Relaxed crystal structures

BaTa2O6 (P-31m), relaxed in B3LYP:
{"group": "P-31m", "cell": {"a": 5.392, "c": 5.76}, "sites": [["Ba", "1a", 0, 0, 0], ["Ta", "2d", "1/3", "2/3", 0.5], ["O", "6k", 0.3938, 0, 0.3066]]}

Ba7ZnTa16O48 (Cm), relaxed in B3LYP:
{"group": "Cm", "cell": {"a": 10.86, "b": 18.585, "c": 11.382, "beta": 90.96}, "sites": [["Ba", "2a", 0, 0, 0], ["Ba", "2a", 0.0218, 0, 0.5052], ["Ba", "2a", 0.5103, 0, 0.5022], ["Ba", "4b", 0.2621, 0.2551, 0.9956], ["Ba", "4b", 0.2633, 0.2503, 0.5003], ["Zn", "2a", 0.3739, 0, 0.0405], ["Ta", "4b", 0.0108, 0.1731, 0.2478], ["Ta", "4b", 0.0152, 0.1671, 0.7484], ["Ta", "4b", 0.0156, 0.3409, 0.2374], ["Ta", "4b", 0.0183, 0.3351, 0.7513], ["Ta", "4b", 0.2545, 0.0852, 0.2568], ["Ta", "4b", 0.2651, 0.4162, 0.7463], ["Ta", "4b", 0.2661, 0.0854, 0.7632], ["Ta", "4b", 0.2684, 0.4178, 0.2463], ["O", "2a", 0.2123, 0, 0.1478], ["O", "2a", 0.2183, 0, 0.6697], ["O", "2a", 0.2949, 0, 0.3567], ["O", "2a", 0.318, 0, 0.875], ["O", "2a", 0.7076, 0, 0.6498], ["O", "2a", 0.7297, 0, 0.1461], ["O", "2a", 0.8263, 0, 0.8382], ["O", "2a", 0.8273, 0, 0.3461], ["O", "4b", 0.0669, 0.2573, 0.3407], ["O", "4b", 0.0685, 0.2496, 0.8475], ["O", "4b", 0.1076, 0.1028, 0.3502], ["O", "4b", 0.1137, 0.099, 0.8524], ["O", "4b", 0.1139, 0.4075, 0.3385], ["O", "4b", 0.124, 0.397, 0.8466], ["O", "4b", 0.1629, 0.1538, 0.1552], ["O", "4b", 0.1638, 0.3488, 0.6462], ["O", "4b", 0.1653, 0.3496, 0.1478], ["O", "4b", 0.1708, 0.1507, 0.6584], ["O", "4b", 0.3629, 0.3448, 0.3436], ["O", "4b", 0.3642, 0.1483, 0.3416], ["O", "4b", 0.3669, 0.1541, 0.8523], ["O", "4b", 0.3671, 0.3484, 0.8446], ["O", "4b", 0.4098, 0.0876, 0.1482], ["O", "4b", 0.4151, 0.3961, 0.1481], ["O", "4b", 0.4159, 0.0958, 0.6609], ["O", "4b", 0.4161, 0.4001, 0.6482], ["O", "4b", 0.4577, 0.2445, 0.1466], ["O", "4b", 0.4647, 0.2495, 0.6503]]}

Ba7InTa16O48 (Cm), relaxed in B3LYP:
{"group": "Cm", "cell": {"a": 10.813, "b": 18.648, "c": 11.433, "beta": 90.31}, "sites": [["Ba", "2a", 0, 0, 0], ["Ba", "2a", 0.0054, 0, 0.5044], ["Ba", "2a", 0.5019, 0, 0.5034], ["Ba", "4b", 0.2512, 0.2522, 0.9986], ["Ba", "4b", 0.2537, 0.2509, 0.5018], ["In", "2a", 0.4383, 0, 0.0218], ["Ta", "4b", 0.001, 0.1686, 0.2491], ["Ta", "4b", 0.0027, 0.1668, 0.7497], ["Ta", "4b", 0.0057, 0.3341, 0.7525], ["Ta", "4b", 0.0056, 0.3354, 0.2465], ["Ta", "4b", 0.2486, 0.0836, 0.2535], ["Ta", "4b", 0.2526, 0.4167, 0.7524], ["Ta", "4b", 0.254, 0.0849, 0.7566], ["Ta", "4b", 0.2542, 0.4176, 0.249], ["O", "2a", 0.2041, 0, 0.1506], ["O", "2a", 0.2039, 0, 0.6628], ["O", "2a", 0.2962, 0, 0.353], ["O", "2a", 0.3074, 0, 0.8617], ["O", "2a", 0.6971, 0, 0.6554], ["O", "2a", 0.7039, 0, 0.153], ["O", "2a", 0.8111, 0, 0.3476], ["O", "2a", 0.8135, 0, 0.8445], ["O", "4b", 0.0562, 0.2497, 0.8484], ["O", "4b", 0.0567, 0.2525, 0.3452], ["O", "4b", 0.099, 0.0993, 0.3482], ["O", "4b", 0.1018, 0.0989, 0.8501], ["O", "4b", 0.1023, 0.4034, 0.3454], ["O", "4b", 0.1061, 0.3992, 0.8492], ["O", "4b", 0.1537, 0.1518, 0.1542], ["O", "4b", 0.1543, 0.3486, 0.652], ["O", "4b", 0.1557, 0.3477, 0.153], ["O", "4b", 0.1573, 0.1512, 0.656], ["O", "4b", 0.3521, 0.1504, 0.343], ["O", "4b", 0.3522, 0.3472, 0.3464], ["O", "4b", 0.3529, 0.1526, 0.8508], ["O", "4b", 0.3534, 0.3481, 0.8478], ["O", "4b", 0.4043, 0.4, 0.1516], ["O", "4b", 0.4041, 0.4008, 0.6526], ["O", "4b", 0.4053, 0.0922, 0.1512], ["O", "4b", 0.4049, 0.0976, 0.6576], ["O", "4b", 0.4489, 0.2481, 0.1512], ["O", "4b", 0.452, 0.2498, 0.6528]]}

Ba7LuTa16O48 (Cm), relaxed in B3LYP:
{"group": "Cm", "cell": {"a": 10.781, "b": 18.626, "c": 11.259, "beta": 90.4}, "sites": [["Ba", "2a", 0, 0, 0], ["Ba", "2a", 0.0146, 0, 0.4977], ["Ba", "2a", 0.501, 0, 0.5002], ["Ba", "4b", 0.2589, 0.2478, 0.5014], ["Ba", "4b", 0.2622, 0.2514, 0.9986], ["Lu", "2a", 0.5357, 0, 0.9707], ["Ta", "4b", 0.0045, 0.3337, 0.757], ["Ta", "4b", 0.007, 0.3345, 0.2436], ["Ta", "4b", 0.0076, 0.167, 0.2491], ["Ta", "4b", 0.0159, 0.1662, 0.7518], ["Ta", "4b", 0.2555, 0.416, 0.241], ["Ta", "4b", 0.2585, 0.0828, 0.2388], ["Ta", "4b", 0.2625, 0.0771, 0.7613], ["Ta", "4b", 0.2634, 0.4167, 0.751], ["O", "2a", 0.2007, 0, 0.143], ["O", "2a", 0.2195, 0, 0.6449], ["O", "2a", 0.3082, 0, 0.3411], ["O", "2a", 0.3585, 0, 0.8587], ["O", "2a", 0.6897, 0, 0.137], ["O", "2a", 0.7133, 0, 0.6494], ["O", "2a", 0.8043, 0, 0.8555], ["O", "2a", 0.8122, 0, 0.3334], ["O", "4b", 0.0611, 0.2506, 0.3455], ["O", "4b", 0.0637, 0.2489, 0.8532], ["O", "4b", 0.1003, 0.4114, 0.8559], ["O", "4b", 0.1067, 0.0981, 0.3428], ["O", "4b", 0.1077, 0.4011, 0.3437], ["O", "4b", 0.1113, 0.0934, 0.8518], ["O", "4b", 0.1568, 0.3487, 0.1434], ["O", "4b", 0.1579, 0.1518, 0.1464], ["O", "4b", 0.1629, 0.3467, 0.6653], ["O", "4b", 0.1642, 0.152, 0.6592], ["O", "4b", 0.3536, 0.3477, 0.3426], ["O", "4b", 0.3556, 0.1514, 0.3393], ["O", "4b", 0.3597, 0.1532, 0.8549], ["O", "4b", 0.3621, 0.3523, 0.8525], ["O", "4b", 0.4064, 0.3999, 0.146], ["O", "4b", 0.4133, 0.0936, 0.1434], ["O", "4b", 0.413, 0.0998, 0.6556], ["O", "4b", 0.4136, 0.4031, 0.6538], ["O", "4b", 0.4551, 0.2504, 0.6566], ["O", "4b", 0.4557, 0.2493, 0.1479]]}

Ba7NiTa16O48 (Cm), relaxed in B3LYP:
{"group": "Cm", "cell": {"a": 10.853, "b": 18.573, "c": 11.353, "beta": 91.14}, "sites": [["Ba", "2a", 0, 0, 0], ["Ba", "2a", 0.0248, 0, 0.5044], ["Ba", "2a", 0.5066, 0, 0.5016], ["Ba", "4b", 0.2614, 0.2566, 0.9959], ["Ba", "4b", 0.2629, 0.2484, 0.4993], ["Ni", "2a", 0.4082, 0, 0.0342], ["Ta", "4b", 0.0094, 0.1741, 0.247], ["Ta", "4b", 0.0134, 0.3421, 0.2385], ["Ta", "4b", 0.0157, 0.1667, 0.7482], ["Ta", "4b", 0.0189, 0.3347, 0.7507], ["Ta", "4b", 0.2504, 0.0838, 0.2538], ["Ta", "4b", 0.2653, 0.4163, 0.7451], ["Ta", "4b", 0.2672, 0.0855, 0.7664], ["Ta", "4b", 0.2677, 0.4176, 0.2455], ["O", "2a", 0.1955, 0, 0.1552], ["O", "2a", 0.2199, 0, 0.673], ["O", "2a", 0.2932, 0, 0.3576], ["O", "2a", 0.3235, 0, 0.8789], ["O", "2a", 0.7068, 0, 0.6485], ["O", "2a", 0.7279, 0, 0.1449], ["O", "2a", 0.8256, 0, 0.8378], ["O", "2a", 0.829, 0, 0.3442], ["O", "4b", 0.0664, 0.2589, 0.3402], ["O", "4b", 0.0691, 0.2492, 0.8474], ["O", "4b", 0.1067, 0.1048, 0.3507], ["O", "4b", 0.1137, 0.4083, 0.3388], ["O", "4b", 0.1146, 0.0988, 0.8539], ["O", "4b", 0.1241, 0.3974, 0.8461], ["O", "4b", 0.1611, 0.1549, 0.1541], ["O", "4b", 0.1621, 0.3512, 0.1463], ["O", "4b", 0.1643, 0.348, 0.6459], ["O", "4b", 0.1718, 0.1504, 0.6596], ["O", "4b", 0.3614, 0.3437, 0.3426], ["O", "4b", 0.3637, 0.1468, 0.3398], ["O", "4b", 0.3676, 0.3488, 0.8443], ["O", "4b", 0.3687, 0.1545, 0.854], ["O", "4b", 0.4074, 0.0833, 0.1468], ["O", "4b", 0.4135, 0.3949, 0.1468], ["O", "4b", 0.4156, 0.0964, 0.6613], ["O", "4b", 0.417, 0.401, 0.6478], ["O", "4b", 0.4555, 0.2429, 0.1465], ["O", "4b", 0.4647, 0.2501, 0.6496]]}

Ba7NiTa16O48 (Cm), no spin, relaxed in B3LYP:
{"group": "Cm", "cell": {"a": 10.867, "b": 18.523, "c": 11.381, "beta": 91.3}, "sites": [["Ba", "2a", 0, 0, 0], ["Ba", "2a", 0.0299, 0, 0.5065], ["Ba", "2a", 0.5088, 0, 0.5035], ["Ba", "4b", 0.2647, 0.2585, 0.9952], ["Ba", "4b", 0.2654, 0.2483, 0.5011], ["Ni", "2a", 0.3972, 0, 0.0448], ["Ta", "4b", 0.0122, 0.1771, 0.2466], ["Ta", "4b", 0.0175, 0.3454, 0.24], ["Ta", "4b", 0.0198, 0.1661, 0.7481], ["Ta", "4b", 0.0219, 0.3344, 0.7515], ["Ta", "4b", 0.2487, 0.0837, 0.2592], ["Ta", "4b", 0.2683, 0.416, 0.7446], ["Ta", "4b", 0.2712, 0.0848, 0.7672], ["Ta", "4b", 0.2738, 0.4175, 0.2452], ["O", "2a", 0.1897, 0, 0.1627], ["O", "2a", 0.2232, 0, 0.6714], ["O", "2a", 0.2885, 0, 0.3646], ["O", "2a", 0.3276, 0, 0.8767], ["O", "2a", 0.7087, 0, 0.6488], ["O", "2a", 0.7398, 0, 0.1432], ["O", "2a", 0.8281, 0, 0.8372], ["O", "2a", 0.8356, 0, 0.3436], ["O", "4b", 0.0704, 0.2619, 0.34], ["O", "4b", 0.0728, 0.2485, 0.8476], ["O", "4b", 0.1079, 0.108, 0.3545], ["O", "4b", 0.1196, 0.4102, 0.339], ["O", "4b", 0.1183, 0.0978, 0.8537], ["O", "4b", 0.1291, 0.3958, 0.8465], ["O", "4b", 0.1644, 0.1559, 0.1572], ["O", "4b", 0.1642, 0.3532, 0.146], ["O", "4b", 0.1668, 0.3479, 0.6456], ["O", "4b", 0.1747, 0.1498, 0.6597], ["O", "4b", 0.3647, 0.342, 0.3413], ["O", "4b", 0.3672, 0.1455, 0.3402], ["O", "4b", 0.3721, 0.3493, 0.8442], ["O", "4b", 0.3716, 0.1555, 0.8535], ["O", "4b", 0.4091, 0.0766, 0.1533], ["O", "4b", 0.4176, 0.3923, 0.146], ["O", "4b", 0.4192, 0.0962, 0.6623], ["O", "4b", 0.4195, 0.401, 0.6476], ["O", "4b", 0.4579, 0.2397, 0.1474], ["O", "4b", 0.4684, 0.2503, 0.6499]]}

Ba7NiTa16O48 (Cm), relaxed in PBEsol:
{"group": "Cm", "cell": {"a": 10.734, "b": 18.37, "c": 11.084, "beta": 91.08}, "sites": [["Ba", "2a", 0, 0, 0], ["Ba", "2a", 0.0387, 0, 0.5039], ["Ba", "2a", 0.506, 0, 0.4998], ["Ba", "4b", 0.2679, 0.259, 0.9947], ["Ba", "4b", 0.2689, 0.2461, 0.4983], ["Ni", "2a", 0.4118, 0, 0.0341], ["Ta", "4b", 0.0158, 0.177, 0.2459], ["Ta", "4b", 0.0203, 0.3451, 0.2385], ["Ta", "4b", 0.021, 0.1654, 0.7469], ["Ta", "4b", 0.0248, 0.3334, 0.7501], ["Ta", "4b", 0.2536, 0.0839, 0.2547], ["Ta", "4b", 0.2695, 0.4163, 0.7416], ["Ta", "4b", 0.2738, 0.0857, 0.7665], ["Ta", "4b", 0.2774, 0.4177, 0.2447], ["O", "2a", 0.1951, 0, 0.1556], ["O", "2a", 0.2296, 0, 0.6686], ["O", "2a", 0.2902, 0, 0.3642], ["O", "2a", 0.332, 0, 0.8797], ["O", "2a", 0.7071, 0, 0.6443], ["O", "2a", 0.7442, 0, 0.138], ["O", "2a", 0.8296, 0, 0.8372], ["O", "2a", 0.8423, 0, 0.3445], ["O", "4b", 0.0742, 0.2478, 0.8497], ["O", "4b", 0.0736, 0.262, 0.3423], ["O", "4b", 0.1118, 0.1084, 0.3552], ["O", "4b", 0.1195, 0.097, 0.8552], ["O", "4b", 0.1222, 0.4117, 0.3396], ["O", "4b", 0.1302, 0.3961, 0.8482], ["O", "4b", 0.1691, 0.157, 0.1525], ["O", "4b", 0.1686, 0.3533, 0.1421], ["O", "4b", 0.17, 0.3464, 0.6415], ["O", "4b", 0.1778, 0.1495, 0.6558], ["O", "4b", 0.3671, 0.3418, 0.3433], ["O", "4b", 0.3716, 0.1439, 0.3447], ["O", "4b", 0.3733, 0.3501, 0.8458], ["O", "4b", 0.3743, 0.1557, 0.8563], ["O", "4b", 0.412, 0.0806, 0.1461], ["O", "4b", 0.4214, 0.3916, 0.1414], ["O", "4b", 0.4215, 0.0975, 0.6577], ["O", "4b", 0.4221, 0.402, 0.6428], ["O", "4b", 0.4612, 0.2399, 0.1436], ["O", "4b", 0.4704, 0.2512, 0.6456]]}

Ba7NiTa16O48 (C2), no spin, relaxed in B3LYP:
{"group": "C2", "cell": {"a": 10.758, "b": 18.798, "c": 11.348, "beta": 90.01}, "sites": [["Ba", "2a", 0, 0, 0], ["Ba", "2a", 0, 0.5002, 0], ["Ba", "2b", 0, 0.4995, 0.5], ["Ba", "4c", 0.2424, 0.2474, 0.0003], ["Ba", "4c", 0.2495, 0.7469, 0.4994], ["Ni", "2b", 0, 0.8845, 0.5], ["Ta", "4c", 0.0011, 0.1659, 0.2523], ["Ta", "4c", 0.0053, 0.829, 0.2477], ["Ta", "4c", 0.0062, 0.6626, 0.7479], ["Ta", "4c", 0.011, 0.3321, 0.2482], ["Ta", "4c", 0.2423, 0.0797, 0.2486], ["Ta", "4c", 0.2419, 0.4138, 0.7321], ["Ta", "4c", 0.2416, 0.9222, 0.736], ["Ta", "4c", 0.2493, 0.5849, 0.2474], ["O", "4c", 0.0425, 0.2516, 0.8509], ["O", "4c", 0.0472, 0.7451, 0.3494], ["O", "4c", 0.0592, 0.2487, 0.3468], ["O", "4c", 0.0601, 0.7496, 0.8443], ["O", "4c", 0.0948, 0.402, 0.8386], ["O", "4c", 0.0949, 0.5975, 0.3467], ["O", "4c", 0.0945, 0.899, 0.8382], ["O", "4c", 0.0978, 0.1013, 0.347], ["O", "4c", 0.099, 0.0983, 0.8488], ["O", "4c", 0.1046, 0.5958, 0.8485], ["O", "4c", 0.1098, 0.3991, 0.3549], ["O", "4c", 0.1103, 0.8876, 0.3697], ["O", "4c", 0.1239, 0.8621, 0.626], ["O", "4c", 0.1392, 0.3465, 0.6443], ["O", "4c", 0.1446, 0.6485, 0.1484], ["O", "4c", 0.149, 0.1467, 0.1463], ["O", "4c", 0.1558, 0.6479, 0.6518], ["O", "4c", 0.1562, 0.8456, 0.1631], ["O", "4c", 0.1584, 0.1586, 0.6617], ["O", "4c", 0.1634, 0.3485, 0.1599], ["O", "4c", 0.1894, 0.9938, 0.1635], ["O", "4c", 0.1921, 0.498, 0.6487], ["O", "4c", 0.201, 0.006, 0.6481], ["O", "4c", 0.2013, 0.4976, 0.1543]]}

Ba7ZrTa16O48 (P1), relaxed in PBEsol:
{"group": "P1", "cell": {"a": 10.643, "b": 10.66, "c": 11.163, "alpha": 90.05, "beta": 90.16, "gamma": 119.81}, "sites": [["Zr", "1a", 0.1234, 0.1357, 0.039], ["Ba", "1a", 0.0101, -0.0047, 0.4984], ["Ba", "1a", -0.0091, 0.4913, 0.0016], ["Ba", "1a", -0.0009, 0.5139, 0.4976], ["Ba", "1a", 0.5199, 0.0042, -0.0025], ["Ba", "1a", 0.4869, -0.0093, 0.4993], ["Ba", "1a", 0.5171, 0.5234, 0.0012], ["Ba", "1a", 0.5088, 0.4998, 0.4996], ["Ta", "1a", 0.1692, 0.3474, 0.2597], ["Ta", "1a", 0.3168, 0.1477, 0.2368], ["Ta", "1a", 0.1687, 0.3361, 0.7521], ["Ta", "1a", 0.348, 0.1692, 0.7568], ["Ta", "1a", 0.1675, 0.8489, 0.2446], ["Ta", "1a", 0.3318, 0.6793, 0.2486], ["Ta", "1a", 0.1675, 0.8371, 0.7569], ["Ta", "1a", 0.3324, 0.6675, 0.7525], ["Ta", "1a", 0.6525, 0.325, 0.2509], ["Ta", "1a", 0.8228, 0.1589, 0.2431], ["Ta", "1a", 0.6802, 0.3419, 0.7504], ["Ta", "1a", 0.837, 0.1634, 0.7534], ["Ta", "1a", 0.6678, 0.8257, 0.2536], ["Ta", "1a", 0.833, 0.6587, 0.2403], ["Ta", "1a", 0.6659, 0.8352, 0.7461], ["Ta", "1a", 0.8389, 0.6753, 0.7497], ["O", "1a", 0.1448, -0.0152, 0.1297], ["O", "1a", 0.2905, 0.0035, 0.3626], ["O", "1a", 0.001, 0.1926, 0.1386], ["O", "1a", -0.0049, 0.3101, 0.3381], ["O", "1a", 0.286, 0.3063, 0.1306], ["O", "1a", 0.1853, 0.1935, 0.337], ["O", "1a", 0.2063, 0.0063, 0.6563], ["O", "1a", 0.3126, 0.0034, 0.8564], ["O", "1a", 0.004, 0.1919, 0.6552], ["O", "1a", 0.0066, 0.293, 0.86], ["O", "1a", 0.307, 0.302, 0.6633], ["O", "1a", 0.2047, 0.1971, 0.8698], ["O", "1a", 0.1947, 0.5081, 0.1535], ["O", "1a", 0.3072, 0.5048, 0.3527], ["O", "1a", -0.003, 0.6769, 0.1554], ["O", "1a", -0.0062, 0.8048, 0.3421], ["O", "1a", 0.3112, 0.8219, 0.1515], ["O", "1a", 0.1983, 0.7058, 0.3488], ["O", "1a", 0.188, 0.4945, 0.6549], ["O", "1a", 0.3057, 0.5007, 0.8521], ["O", "1a", 0.0058, 0.7088, 0.6471], ["O", "1a", 0.0015, 0.8086, 0.8501], ["O", "1a", 0.2995, 0.8004, 0.6523], ["O", "1a", 0.1953, 0.6964, 0.8531], ["O", "1a", 0.6969, -0.0069, 0.1478], ["O", "1a", 0.8096, -0.0014, 0.3452], ["O", "1a", 0.4827, 0.1806, 0.1445], ["O", "1a", 0.4885, 0.3011, 0.3401], ["O", "1a", 0.7877, 0.2879, 0.143], ["O", "1a", 0.686, 0.1827, 0.3439], ["O", "1a", 0.6944, 0.0043, 0.6501], ["O", "1a", 0.7961, -0.0038, 0.8513], ["O", "1a", 0.5078, 0.1969, 0.655], ["O", "1a", 0.5124, 0.3119, 0.8526], ["O", "1a", 0.8153, 0.3089, 0.6533], ["O", "1a", 0.7119, 0.209, 0.8546], ["O", "1a", 0.691, 0.487, 0.1443], ["O", "1a", 0.7922, 0.4882, 0.348], ["O", "1a", 0.4969, 0.7022, 0.1493], ["O", "1a", 0.5014, 0.8027, 0.3519], ["O", "1a", 0.7867, 0.7816, 0.1446], ["O", "1a", 0.6951, 0.6899, 0.3511], ["O", "1a", 0.708, 0.5036, 0.6465], ["O", "1a", 0.812, 0.5092, 0.8494], ["O", "1a", 0.4956, 0.6969, 0.6478], ["O", "1a", 0.4986, 0.8009, 0.8503], ["O", "1a", 0.8048, 0.8086, 0.6472], ["O", "1a", 0.691, 0.6924, 0.8414]]}

Ba7GeTa16O48 (P31m), relaxed in PBEsol:
{"group": "P31m", "cell": {"a": 10.657, "c": 11.258}, "sites": [["Ba", "1a", 0, 0, 0], ["Ba", "3c", 0.4894, 0, 0.4845], ["Ba", "3c", 0.4931, 0, 0.9978], ["Ge", "1a", 0, 0, 0.5661], ["Ta", "2b", "1/3", "2/3", 0.2342], ["Ta", "2b", "1/3", "2/3", 0.7345], ["Ta", "6d", 0.1643, 0.3351, 0.7463], ["Ta", "6d", 0.1649, 0.332, 0.2456], ["O", "3c", 0.2095, 0, 0.3471], ["O", "3c", 0.2102, 0, 0.8519], ["O", "3c", 0.2993, 0, 0.1408], ["O", "3c", 0.3002, 0, 0.6434], ["O", "3c", 0.6879, 0, 0.3388], ["O", "3c", 0.6888, 0, 0.834], ["O", "3c", 0.81, 0, 0.1485], ["O", "3c", 0.8384, 0, 0.6616], ["O", "6d", 0.1947, 0.504, 0.8382], ["O", "6d", 0.1951, 0.7, 0.6406], ["O", "6d", 0.1984, 0.5035, 0.339], ["O", "6d", 0.1987, 0.7017, 0.1385]]}

Ba7AlTa16O48 (P1), relaxed in PBEsol:
{"group": "P1", "cell": {"a": 10.635, "b": 10.645, "c": 11.05, "alpha": 89.31, "beta": 89.38, "gamma": 119.4}, "sites": [["Al", "1a", 0.1606, 0.1511, 0.0541], ["Ba", "1a", 0.0082, 0.0229, 0.5], ["Ba", "1a", -0.0142, 0.5161, -0.003], ["Ba", "1a", 0.0118, 0.4967, 0.5012], ["Ba", "1a", 0.5103, 0.001, 0], ["Ba", "1a", 0.5031, -0.0033, 0.5006], ["Ba", "1a", 0.5334, 0.5198, 0.0049], ["Ba", "1a", 0.4782, 0.4914, 0.505], ["Ta", "1a", 0.161, 0.3412, 0.2498], ["Ta", "1a", 0.3543, 0.1841, 0.2625], ["Ta", "1a", 0.1676, 0.3381, 0.7745], ["Ta", "1a", 0.334, 0.1577, 0.7689], ["Ta", "1a", 0.1595, 0.8434, 0.2369], ["Ta", "1a", 0.3268, 0.6743, 0.25], ["Ta", "1a", 0.1571, 0.8276, 0.751], ["Ta", "1a", 0.3356, 0.67, 0.7538], ["Ta", "1a", 0.6861, 0.3313, 0.2499], ["Ta", "1a", 0.8505, 0.1595, 0.2419], ["Ta", "1a", 0.6653, 0.3329, 0.7498], ["Ta", "1a", 0.8358, 0.1667, 0.7581], ["Ta", "1a", 0.6613, 0.8275, 0.2414], ["Ta", "1a", 0.8289, 0.6652, 0.2544], ["Ta", "1a", 0.6686, 0.8396, 0.7443], ["Ta", "1a", 0.8299, 0.6658, 0.74], ["O", "1a", 0.197, 0.0266, 0.1404], ["O", "1a", 0.3036, 0.0074, 0.3426], ["O", "1a", 0.0243, 0.1708, 0.1388], ["O", "1a", 0, 0.2734, 0.3666], ["O", "1a", 0.3026, 0.3015, 0.1378], ["O", "1a", 0.2282, 0.2281, 0.3582], ["O", "1a", 0.1912, 0.0016, 0.6617], ["O", "1a", 0.2959, -0.0137, 0.8605], ["O", "1a", 0.0091, 0.2012, 0.6667], ["O", "1a", -0.0031, 0.3065, 0.8645], ["O", "1a", 0.2956, 0.2933, 0.6778], ["O", "1a", 0.1946, 0.1917, 0.8949], ["O", "1a", 0.1818, 0.5029, 0.154], ["O", "1a", 0.2912, 0.5093, 0.3546], ["O", "1a", 0.0017, 0.7092, 0.1445], ["O", "1a", -0.0064, 0.8163, 0.3418], ["O", "1a", 0.3003, 0.8145, 0.1437], ["O", "1a", 0.1868, 0.7095, 0.3448], ["O", "1a", 0.1985, 0.4944, 0.6618], ["O", "1a", 0.3125, 0.5045, 0.8607], ["O", "1a", 0, 0.6933, 0.6426], ["O", "1a", -0.0121, 0.7814, 0.8491], ["O", "1a", 0.2971, 0.7983, 0.6479], ["O", "1a", 0.1956, 0.6938, 0.8528], ["O", "1a", 0.6985, -0.0014, 0.1468], ["O", "1a", 0.8085, -0.0163, 0.3401], ["O", "1a", 0.5137, 0.2069, 0.1531], ["O", "1a", 0.5183, 0.3107, 0.3568], ["O", "1a", 0.8257, 0.3044, 0.1486], ["O", "1a", 0.7061, 0.185, 0.344], ["O", "1a", 0.7074, 0.0122, 0.6442], ["O", "1a", 0.7889, -0.004, 0.8529], ["O", "1a", 0.4924, 0.1852, 0.6613], ["O", "1a", 0.4977, 0.297, 0.8609], ["O", "1a", 0.8049, 0.3057, 0.6521], ["O", "1a", 0.7003, 0.2032, 0.8565], ["O", "1a", 0.7191, 0.4971, 0.1448], ["O", "1a", 0.8152, 0.4983, 0.3496], ["O", "1a", 0.4878, 0.698, 0.144], ["O", "1a", 0.493, 0.8044, 0.3461], ["O", "1a", 0.7769, 0.7751, 0.1406], ["O", "1a", 0.6808, 0.6801, 0.3491], ["O", "1a", 0.6906, 0.4969, 0.6447], ["O", "1a", 0.7886, 0.4974, 0.8496], ["O", "1a", 0.5014, 0.707, 0.644], ["O", "1a", 0.4989, 0.807, 0.8477], ["O", "1a", 0.8116, 0.814, 0.6446], ["O", "1a", 0.6871, 0.6917, 0.8374]]}

Ba7PdTa16O48 (P31m), relaxed in B3LYP:
{"group": "P31m", "cell": {"a": 10.781, "c": 11.464}, "sites": [["Ba", "1a", 0, 0, 0], ["Ba", "3c", 0.4946, 0, 0.4863], ["Ba", "3c", 0.4967, 0, 0.9971], ["Pd", "1a", 0, 0, 0.5626], ["Ta", "2b", "1/3", "2/3", 0.2373], ["Ta", "2b", "1/3", "2/3", 0.7371], ["Ta", "6d", 0.1651, 0.3319, 0.2463], ["Ta", "6d", 0.1648, 0.3348, 0.7432], ["O", "3c", 0.2035, 0, 0.8435], ["O", "3c", 0.2035, 0, 0.3441], ["O", "3c", 0.3011, 0, 0.1454], ["O", "3c", 0.3031, 0, 0.645], ["O", "3c", 0.6908, 0, 0.3384], ["O", "3c", 0.6926, 0, 0.8316], ["O", "3c", 0.8065, 0, 0.1494], ["O", "3c", 0.8235, 0, 0.651], ["O", "6d", 0.1954, 0.5017, 0.8366], ["O", "6d", 0.1964, 0.6989, 0.6431], ["O", "6d", 0.1981, 0.5019, 0.3386], ["O", "6d", 0.1981, 0.6998, 0.1434]]}

Ba7PdTa16O48 (C2), no spin, relaxed in B3LYP:
{"group": "C2", "cell": {"a": 10.775, "b": 18.776, "c": 11.449, "beta": 90.15}, "sites": [["Ba", "2a", 0, 0.0022, 0], ["Ba", "2a", 0, 0.5022, 0], ["Ba", "2b", 0, 0.5, 0.5], ["Ba", "4c", 0.241, 0.2471, 0.0001], ["Ba", "4c", 0.2483, 0.7475, 0.4987], ["Pd", "2b", 0, 0.8882, 0.5], ["Ta", "4c", 0.002, 0.166, 0.2523], ["Ta", "4c", 0.0046, 0.8304, 0.2409], ["Ta", "4c", 0.0041, 0.664, 0.7493], ["Ta", "4c", 0.0098, 0.3321, 0.249], ["Ta", "4c", 0.2447, 0.081, 0.2488], ["Ta", "4c", 0.2407, 0.415, 0.7406], ["Ta", "4c", 0.2447, 0.9221, 0.7424], ["Ta", "4c", 0.2501, 0.5853, 0.2495], ["O", "4c", 0.0427, 0.2511, 0.8498], ["O", "4c", 0.0485, 0.7474, 0.3446], ["O", "4c", 0.0602, 0.2494, 0.3464], ["O", "4c", 0.0595, 0.75, 0.8477], ["O", "4c", 0.0943, 0.4017, 0.8425], ["O", "4c", 0.0958, 0.5989, 0.3467], ["O", "4c", 0.0957, 0.9007, 0.8431], ["O", "4c", 0.1005, 0.1018, 0.3463], ["O", "4c", 0.0983, 0.0985, 0.8466], ["O", "4c", 0.1035, 0.5974, 0.8486], ["O", "4c", 0.1069, 0.4008, 0.3507], ["O", "4c", 0.1108, 0.8896, 0.3585], ["O", "4c", 0.1302, 0.8609, 0.6361], ["O", "4c", 0.1411, 0.3466, 0.6492], ["O", "4c", 0.1459, 0.6494, 0.1498], ["O", "4c", 0.1493, 0.1475, 0.1472], ["O", "4c", 0.1539, 0.6492, 0.6531], ["O", "4c", 0.1553, 0.8469, 0.1563], ["O", "4c", 0.1568, 0.1588, 0.6608], ["O", "4c", 0.1616, 0.3485, 0.1583], ["O", "4c", 0.1916, 0.9958, 0.1602], ["O", "4c", 0.1897, 0.4981, 0.6534], ["O", "4c", 0.2027, 0.0053, 0.6506], ["O", "4c", 0.2003, 0.4993, 0.1525]]}
